Relaxed structures: Pnma LaInO3(110) on Pnma GdScO3(110)

1 cell of LaInO3(110) on 1 of GdScO3(110), with [001] along [001]; the film is strained by −3.7% and −4.8% in the plane and +4.1% along its normal. The learned potential PET-MAD placed the film on the substrate, for up to three pairs of terminations. DFT then relaxed up to 6 Å on each side of the interface, with the rest of the substrate held and the rest of the film rigid, and the same atoms of each slab alone.

The interface (16 Gd, 16 In, 16 La, 96 O and 16 Sc atoms), relaxed in r2SCAN+rVV10:
160
Lattice="5.4513 0 0 0 9.773 0 0 0 51.84" pbc="T T F"
O 0.707 5.683 6.607
O 3.465 7.31 7.141
Gd 2.661 5.279 7.173
O 3.905 3.259 7.322
Sc 5.277 6.836 7.858
Sc 2.583 2.095 8.149
O 1.358 0.517 8.357
O 1.79 3.822 8.82
Gd 2.694 8.535 8.834
O 4.29 5.502 9.084
Gd 5.114 3.49 9.235
O 1.557 6.651 9.188
O 4.806 8.36 9.352
O 3.841 1.464 9.558
Sc 0.119 0.343 10.104
Sc 2.611 5.218 10.278
O 1.7 9.027 10.84
O 0.758 2.154 10.991
Gd 0.074 7.066 11.086
O 3.744 3.739 11.279
O 1.027 5.046 11.521
O 3.398 6.632 11.619
Gd 2.862 1.687 11.662
O 4.422 9.542 11.907
Sc 0 3.542 12.501
Sc 2.726 8.429 12.501
O 1.041 7.361 13.101
O 2.046 0.432 13.42
Gd 2.626 5.353 13.373
O 4.41 2.096 13.622
O 1.685 3.303 13.703
O 4.771 4.967 13.905
Gd 5.352 0.046 13.952
O 3.767 7.811 14.223
Sc 2.726 1.857 14.824
Sc 0 6.743 14.824
O 1.685 5.675 15.424
Gd 0.1 3.667 15.695
O 0.68 8.519 15.743
O 3.767 0.41 15.945
O 1.041 1.617 16.026
O 3.406 3.281 16.228
Gd 2.825 8.133 16.275
O 4.41 6.126 16.546
Sc 0 0.171 17.147
Sc 2.726 5.057 17.147
O 1.041 3.989 17.747
Gd 2.626 1.981 18.018
O 2.046 6.834 18.066
O 4.41 8.498 18.268
O 1.685 9.704 18.349
O 4.771 1.595 18.55
Gd 5.352 6.447 18.598
O 3.767 4.44 18.869
Sc 0 3.372 19.47
Sc 2.726 8.258 19.47
O 1.671 2.303 20.069
Gd 0.103 0.294 20.334
O 0.674 5.144 20.396
O 3.768 6.821 20.582
O 1.047 8.015 20.671
O 3.398 9.691 20.846
Gd 2.833 4.762 20.919
O 4.4 2.773 21.182
Sc 2.726 1.695 21.77
Sc 5.444 6.573 21.787
O 1.069 0.603 22.393
Gd 2.615 8.398 22.641
O 2.045 3.452 22.732
O 4.371 5.138 22.869
O 1.659 6.354 23.008
Gd 5.331 3.105 23.249
O 4.763 8 23.178
O 3.794 1.064 23.436
Sc 2.715 4.919 24.105
Sc 5.432 9.767 24.073
O 1.669 8.726 24.713
Gd 0.115 6.751 24.995
O 0.555 1.75 25.053
O 3.775 3.518 25.209
O 1.026 4.674 25.281
O 3.435 6.306 25.505
La 2.81 1.409 25.591
O 4.466 9.123 25.817
In 5.446 3.236 26.506
In 2.744 8.072 26.478
O 0.972 7.054 27.123
O 2.146 0.043 27.546
La 2.615 5.042 27.458
O 4.417 1.825 27.748
O 1.701 2.901 27.74
O 4.85 4.643 27.993
La 5.343 9.471 28.045
O 3.706 7.426 28.323
In 2.724 1.508 29.003
In 5.447 6.405 28.986
O 1.724 5.375 29.683
La 0.104 3.329 29.943
O 0.591 8.147 30.022
O 3.762 0.125 30.246
O 1.035 1.209 30.261
O 3.312 2.959 30.466
La 2.834 7.775 30.559
O 4.454 5.741 30.816
In 2.724 4.703 31.499
In 5.451 9.588 31.498
O 0.997 3.672 32.178
La 2.617 1.646 32.453
O 2.127 6.456 32.532
O 4.406 8.206 32.73
O 1.682 9.298 32.77
O 4.855 1.273 32.97
La 5.341 6.085 33.053
O 3.724 4.056 33.324
In 5.451 3.027 34.006
In 2.725 7.914 34.005
O 1.728 2 34.687
O 0.597 4.781 35.039
La 0.107 9.742 34.959
O 3.771 6.53 35.236
O 1.043 7.622 35.279
O 3.321 9.372 35.479
La 2.833 4.409 35.559
O 4.452 2.379 35.832
In 2.724 1.353 36.514
In 5.451 6.238 36.513
O 0.997 0.323 37.193
O 2.127 3.107 37.547
La 2.617 8.069 37.468
O 4.406 4.857 37.745
O 1.682 5.948 37.785
O 4.855 7.696 37.985
La 5.341 2.736 38.068
O 3.724 0.707 38.339
In 2.725 4.565 39.02
In 5.451 9.45 39.02
O 1.747 8.392 39.716
La 0.121 6.395 39.947
O 0.581 1.411 40.052
O 3.764 3.117 40.138
O 1.025 4.285 40.293
La 2.818 1.027 40.565
O 3.348 5.936 40.587
O 4.49 8.745 40.81
In 5.369 2.891 41.466
In 2.793 7.712 41.551
O 1.023 6.745 42.234
O 2.227 9.464 42.543
La 2.476 4.666 42.636
O 4.34 1.448 42.687
O 1.61 2.551 42.676
O 4.708 4.274 42.968
La 5.402 9.179 43.027
O 3.833 7.285 43.504
In 5.338 6.055 43.909
In 2.611 1.198 43.998
O 0.765 0.645 44.84
O 1.264 4.94 44.776
La 0.02 2.812 44.911
O 3.306 2.586 45.29

The strained slab of Pnma LaInO3(110) alone (16 In, 16 La and 48 O atoms), relaxed in r2SCAN+rVV10:
80
Lattice="5.4513 0 0 0 9.773 0 0 0 33.6" pbc="T T F"
O 0.594 1.846 6.755
La 2.746 1.583 7.103
O 3.488 3.744 7.225
O 4.003 9.245 7.29
In 5.335 3.204 8.067
In 2.624 8.117 8.153
O 1.131 6.872 8.564
O 1.98 0.126 9.071
La 2.665 4.974 9.053
O 4.325 1.853 9.374
O 1.593 2.953 9.393
La 5.204 9.523 9.444
O 4.946 4.708 9.521
O 3.751 7.423 9.822
In 0.067 6.458 10.504
In 2.638 1.504 10.585
O 1.754 5.424 11.263
La 0.085 3.368 11.511
O 0.621 8.234 11.47
O 3.752 0.115 11.759
O 1.031 1.271 11.91
O 3.296 2.986 12.003
La 2.84 7.778 12.112
O 4.466 5.779 12.341
In 2.721 4.719 13.044
In 5.448 9.604 13.043
O 0.994 3.689 13.723
La 2.614 1.662 13.998
O 2.124 6.473 14.078
O 4.403 8.223 14.276
O 1.679 9.314 14.316
O 4.852 1.289 14.516
La 5.338 6.102 14.599
O 3.72 4.073 14.87
In 5.448 3.043 15.551
In 2.722 7.931 15.551
O 1.725 2.017 16.232
La 0.105 9.758 16.505
O 0.594 4.798 16.584
O 3.768 6.547 16.781
O 1.04 7.639 16.825
O 3.318 9.389 17.025
La 2.83 4.426 17.105
O 4.449 2.396 17.378
In 2.721 1.37 18.059
In 5.448 6.255 18.058
O 0.994 0.339 18.738
La 2.614 8.086 19.013
O 2.124 3.123 19.093
O 4.403 4.873 19.291
O 1.679 5.965 19.331
O 4.852 7.713 19.531
La 5.338 2.752 19.614
O 3.72 0.723 19.885
In 2.722 4.581 20.566
In 5.448 9.467 20.566
O 1.744 8.409 21.261
La 0.118 6.412 21.493
O 0.578 1.428 21.598
O 3.761 3.134 21.684
O 1.022 4.302 21.839
La 2.815 1.044 22.111
O 3.345 5.952 22.133
O 4.487 8.761 22.355
In 5.366 2.908 23.012
In 2.791 7.728 23.097
O 1.02 6.762 23.78
O 2.224 9.48 24.088
O 4.337 1.465 24.233
O 1.607 2.567 24.221
La 2.473 4.683 24.182
O 4.705 4.291 24.514
La 5.399 9.195 24.573
O 3.83 7.302 25.049
In 2.608 1.215 25.544
In 5.335 6.071 25.454
O 1.261 4.956 26.322
O 0.762 0.661 26.386
La 0.017 2.829 26.457
O 3.303 2.603 26.836

The interface (16 Gd, 16 In, 16 La, 96 O and 16 Sc atoms), relaxed in r2SCAN+rVV10:
160
Lattice="5.4513 0 0 0 9.773 0 0 0 51.84" pbc="T T F"
Gd 5.375 0.521 6.683
O 0.87 8.329 6.77
O 3.296 0.3 6.855
O 4.714 2.641 7.18
Sc 2.9 2.1 7.851
Sc 0.083 6.921 7.879
O 1.106 0.939 8.427
Gd 2.503 8.824 8.548
O 2.061 3.769 8.623
O 4.594 5.444 8.939
O 1.663 6.761 9.008
Gd 0.001 3.383 9.145
O 4.682 8.322 9.073
O 3.759 1.384 9.505
Sc 2.783 5.214 9.913
Sc 5.447 0.323 10.14
O 1.646 9.017 10.64
Gd 0.11 6.95 10.94
O 0.696 2.107 10.959
O 3.778 3.768 11.134
O 1.114 4.98 11.251
O 3.432 6.636 11.441
Gd 2.821 1.779 11.517
O 4.394 9.528 11.786
Sc 0 3.542 12.327
Sc 2.726 8.429 12.327
O 1.041 7.361 12.927
O 2.046 0.432 13.246
Gd 2.626 5.353 13.198
O 4.41 2.096 13.448
O 1.685 3.303 13.528
O 4.771 4.967 13.73
Gd 5.352 0.046 13.778
O 3.767 7.811 14.049
Sc 2.726 1.857 14.649
Sc 0 6.743 14.649
O 1.685 5.675 15.25
Gd 0.1 3.667 15.521
O 0.68 8.519 15.568
O 3.767 0.41 15.771
O 1.041 1.617 15.851
O 3.406 3.281 16.053
Gd 2.825 8.133 16.101
O 4.41 6.126 16.372
Sc 0 0.171 16.972
Sc 2.726 5.057 16.972
O 1.041 3.989 17.573
Gd 2.626 1.981 17.844
O 2.046 6.834 17.891
O 4.41 8.498 18.093
O 1.685 9.704 18.174
O 4.771 1.595 18.376
Gd 5.352 6.447 18.424
O 3.767 4.44 18.695
Sc 0 3.372 19.295
Sc 2.726 8.258 19.295
O 1.675 2.3 19.894
Gd 0.103 0.296 20.16
O 0.67 5.145 20.211
O 3.779 6.82 20.4
O 1.05 8.015 20.492
Gd 2.825 4.772 20.745
O 3.396 9.694 20.687
O 4.404 2.769 21.016
Sc 2.729 1.696 21.608
Sc 0.001 6.569 21.599
O 1.051 0.624 22.212
O 2.035 3.456 22.52
Gd 2.614 8.394 22.467
O 4.393 5.133 22.736
O 1.706 6.319 22.766
O 4.776 8.04 22.962
Gd 5.341 3.079 23.089
O 3.78 1.107 23.337
Sc 5.447 0.023 23.911
Sc 2.698 4.848 23.919
O 1.707 8.795 24.534
La 0.073 6.697 24.849
O 0.692 1.738 24.875
O 3.728 3.426 25.055
O 1.017 4.561 25.079
O 3.264 6.294 25.327
Gd 2.833 1.355 25.419
O 4.416 9.201 25.645
In 5.437 3.166 26.32
In 2.717 8.1 26.318
O 0.984 7.088 27.04
O 2.103 0.105 27.299
La 2.595 5.007 27.296
O 4.329 1.799 27.493
O 1.634 2.907 27.632
O 4.846 4.659 27.774
La 5.328 9.484 27.874
O 3.705 7.451 28.142
In 2.694 1.501 28.818
In 5.425 6.406 28.828
O 1.705 5.377 29.52
La 0.087 3.338 29.764
O 0.573 8.149 29.864
O 3.733 0.124 30.062
O 0.998 1.207 30.076
O 3.292 2.957 30.282
La 2.812 7.772 30.385
O 4.431 5.734 30.64
In 2.701 4.7 31.324
In 5.428 9.585 31.323
O 0.974 3.669 32.003
La 2.594 1.643 32.278
O 2.105 6.454 32.358
O 4.383 8.204 32.556
O 1.659 9.295 32.596
O 4.832 1.27 32.796
La 5.318 6.082 32.879
O 3.7 4.053 33.15
In 5.428 3.024 33.831
In 2.702 7.911 33.831
O 1.705 1.998 34.512
La 0.085 9.739 34.785
O 0.574 4.778 34.864
O 3.748 6.528 35.061
O 1.02 7.62 35.105
O 3.298 9.369 35.305
La 2.81 4.406 35.385
O 4.429 2.376 35.657
In 2.701 1.351 36.339
In 5.428 6.236 36.338
O 0.974 0.32 37.018
La 2.594 8.067 37.293
O 2.105 3.104 37.372
O 4.383 4.854 37.571
O 1.659 5.946 37.611
O 4.832 7.694 37.81
La 5.318 2.733 37.894
O 3.7 0.704 38.164
In 2.702 4.562 38.846
In 5.428 9.448 38.846
O 1.704 8.409 39.488
La 0.077 6.354 39.762
O 0.562 1.434 39.869
O 3.784 3.185 40.057
O 1.027 4.247 40.13
O 3.287 6.018 40.3
La 2.812 1.077 40.363
O 4.43 8.757 40.659
In 2.671 7.774 41.29
In 5.439 2.869 41.411
O 0.95 6.757 41.979
La 2.638 4.731 42.317
O 2.002 9.492 42.341
O 4.377 1.37 42.43
O 1.795 2.555 42.505
O 4.833 4.321 42.83
La 5.234 9.043 42.923
O 3.715 7.089 43.156
In 2.711 1.232 43.684
In 0.103 5.966 43.784
O 1.976 5.356 44.521
O 0.411 7.719 44.917
O 3.34 9.625 44.948
La 2.67 7.46 45.218

The strained slab of Pnma LaInO3(110) alone (16 In, 16 La and 48 O atoms), relaxed in r2SCAN+rVV10:
80
Lattice="5.4513 0 0 0 9.773 0 0 0 33.6" pbc="T T F"
La 5.382 6.669 6.704
O 0.585 4.486 6.873
O 3.085 6.458 6.95
O 4.692 8.808 7.363
In 2.814 8.217 8.085
In 5.44 3.142 8.188
O 0.996 7.085 8.744
O 2.095 0.098 9.022
La 2.518 5.131 8.976
O 4.52 1.844 9.39
O 1.656 3.027 9.438
O 4.744 4.696 9.495
La 5.359 9.44 9.566
O 3.676 7.416 9.883
In 2.708 1.528 10.469
In 5.395 6.398 10.59
O 1.694 5.407 11.227
La 0.085 3.317 11.517
O 0.561 8.152 11.579
O 3.751 0.144 11.742
O 1.056 1.211 11.825
O 3.288 2.964 12.009
La 2.799 7.815 12.119
O 4.419 5.758 12.382
In 2.696 4.719 13.039
In 5.422 9.604 13.037
O 0.969 3.688 13.718
La 2.588 1.662 13.992
O 2.099 6.472 14.072
O 4.378 8.222 14.27
O 1.654 9.314 14.31
O 4.827 1.289 14.51
La 5.313 6.101 14.593
O 3.695 4.072 14.864
In 5.422 3.043 15.545
In 2.697 7.93 15.545
O 1.7 2.016 16.226
La 0.079 9.758 16.499
O 0.569 4.797 16.579
O 3.743 6.546 16.775
O 1.015 7.638 16.819
O 3.293 9.388 17.019
La 2.805 4.425 17.099
O 4.424 2.395 17.372
In 2.696 1.369 18.053
In 5.422 6.254 18.052
O 0.969 0.339 18.733
La 2.588 8.085 19.007
O 2.099 3.123 19.087
O 4.378 4.873 19.285
O 1.654 5.964 19.325
O 4.827 7.712 19.525
La 5.313 2.752 19.608
O 3.695 0.723 19.879
In 2.697 4.581 20.56
In 5.422 9.466 20.56
O 1.698 8.428 21.203
La 0.071 6.373 21.477
O 0.557 1.453 21.584
O 3.779 3.204 21.772
O 1.022 4.266 21.845
O 3.282 6.037 22.014
La 2.807 1.095 22.077
O 4.424 8.775 22.373
In 2.666 7.793 23.005
In 5.434 2.888 23.125
O 0.944 6.775 23.694
La 2.632 4.75 24.031
O 4.371 1.389 24.145
O 1.997 9.51 24.056
O 1.79 2.573 24.22
O 4.828 4.34 24.544
La 5.229 9.062 24.637
O 3.71 7.108 24.87
In 2.705 1.251 25.398
In 0.098 5.984 25.499
O 1.97 5.374 26.235
O 0.405 7.738 26.632
O 3.334 9.644 26.662
La 2.665 7.478 26.933

The interface (16 Gd, 16 In, 16 La, 96 O and 16 Sc atoms), relaxed in r2SCAN+rVV10:
160
Lattice="5.4513 0 0 0 9.773 0 0 0 51.84" pbc="T T F"
Gd 5.375 0.521 6.73
O 0.87 8.329 6.818
O 3.296 0.3 6.903
O 4.714 2.641 7.228
Sc 2.9 2.1 7.898
Sc 0.083 6.921 7.926
O 1.106 0.939 8.475
Gd 2.503 8.824 8.596
O 2.061 3.769 8.67
O 4.594 5.444 8.987
O 1.663 6.761 9.055
O 4.682 8.322 9.12
Gd 0.001 3.383 9.192
O 3.759 1.384 9.552
Sc 2.783 5.214 9.96
Sc 5.447 0.323 10.188
O 1.646 9.017 10.688
O 0.696 2.107 11.007
Gd 0.11 6.95 10.987
O 3.778 3.768 11.181
O 1.114 4.98 11.299
O 3.432 6.636 11.489
Gd 2.821 1.779 11.565
O 4.394 9.528 11.834
Sc 0 3.542 12.374
Sc 2.726 8.429 12.374
O 1.041 7.361 12.975
Gd 2.626 5.353 13.246
O 2.046 0.432 13.293
O 4.41 2.096 13.495
O 1.685 3.303 13.576
Gd 5.352 0.046 13.825
O 4.771 4.967 13.778
O 3.767 7.811 14.097
Sc 2.726 1.857 14.697
Sc 0 6.743 14.697
O 1.685 5.675 15.297
Gd 0.1 3.667 15.569
O 0.68 8.519 15.616
O 3.767 0.41 15.818
O 1.041 1.617 15.899
O 3.406 3.281 16.101
Gd 2.825 8.133 16.148
O 4.41 6.126 16.419
Sc 0 0.171 17.02
Sc 2.726 5.057 17.02
O 1.041 3.989 17.62
Gd 2.626 1.981 17.892
O 2.046 6.834 17.939
O 4.41 8.498 18.141
O 1.685 9.704 18.222
O 4.771 1.595 18.424
Gd 5.352 6.447 18.471
O 3.767 4.44 18.742
Sc 0 3.372 19.343
Sc 2.726 8.258 19.343
O 1.661 2.281 19.932
Gd 0.103 0.288 20.203
O 0.679 5.144 20.261
O 3.784 6.833 20.468
O 1.059 8.023 20.564
O 3.402 9.673 20.735
Gd 2.834 4.784 20.806
O 4.402 2.755 21.034
Sc 2.727 1.695 21.61
Sc 0.012 6.56 21.691
O 1.072 0.624 22.284
Gd 2.633 8.371 22.541
O 2.052 3.437 22.587
O 4.419 5.106 22.73
O 1.72 6.316 22.834
Gd 5.341 3.046 23.082
O 4.776 7.973 23.094
O 3.812 1.069 23.27
Sc 5.433 9.749 23.92
Sc 2.76 4.891 23.982
O 1.632 8.754 24.679
O 3.864 3.424 24.838
O 0.614 1.677 25.078
La 0.121 6.623 25.121
Gd 2.82 1.421 25.248
O 1.188 4.54 25.276
O 3.322 6.323 25.361
O 4.281 9.366 25.568
In 5.351 3.311 26.371
In 2.798 8.111 26.372
O 3.807 2.15 27.158
O 1.441 6.907 27.426
O 4.802 5.029 27.486
O 2.198 0.022 27.64
La 5.364 0.218 27.557
La 2.565 4.822 27.67
O 4.216 7.94 27.937
O 1.052 2.763 28.097
In 2.705 1.731 28.907
In 5.384 6.511 28.888
O 4.392 0.708 29.654
O 3.301 3.534 29.828
La 2.81 8.407 29.871
O 1.041 5.211 30.099
O 3.774 6.33 30.28
O 0.559 8.073 30.288
La 0.064 3.127 30.401
O 1.677 1.073 30.664
In 5.429 0.017 31.383
In 2.704 4.902 31.382
O 3.702 8.759 32.062
La 5.322 6.733 32.337
O 4.833 1.77 32.416
O 1.66 3.521 32.615
O 4.387 4.612 32.655
La 2.595 1.399 32.937
O 2.109 6.36 32.854
O 0.977 9.143 33.208
In 5.431 3.228 33.889
In 2.704 8.114 33.89
O 4.434 7.088 34.571
La 2.813 5.056 34.844
O 3.302 0.095 34.923
O 1.025 1.845 35.12
O 3.748 2.937 35.163
O 0.575 4.686 35.363
La 0.087 9.496 35.444
O 1.706 7.466 35.716
In 2.704 1.553 36.397
In 5.429 6.441 36.398
O 3.702 5.41 37.077
La 5.322 3.384 37.352
O 4.833 8.194 37.431
O 1.66 0.171 37.629
O 4.387 1.263 37.669
O 2.109 3.01 37.869
La 2.595 7.823 37.952
O 0.977 5.794 38.223
In 2.704 4.765 38.905
In 5.431 9.652 38.904
O 4.452 3.706 39.6
La 2.826 1.71 39.831
O 3.286 6.499 39.936
O 1.018 8.204 40.022
O 3.73 9.373 40.178
La 0.072 6.115 40.449
O 0.602 1.25 40.471
O 1.744 4.059 40.694
In 0.047 3.026 41.435
In 2.623 7.979 41.35
O 3.728 2.059 42.118
O 4.932 4.778 42.427
La 5.181 9.754 42.521
O 1.594 6.536 42.571
O 4.316 7.638 42.56
La 2.656 4.493 42.911
O 1.962 9.361 42.852
O 1.087 2.6 43.388
In 2.592 1.369 43.793
In 5.316 6.286 43.883
O 3.969 0.254 44.66
O 3.471 5.732 44.724
La 2.725 7.9 44.795
O 0.56 7.674 45.175
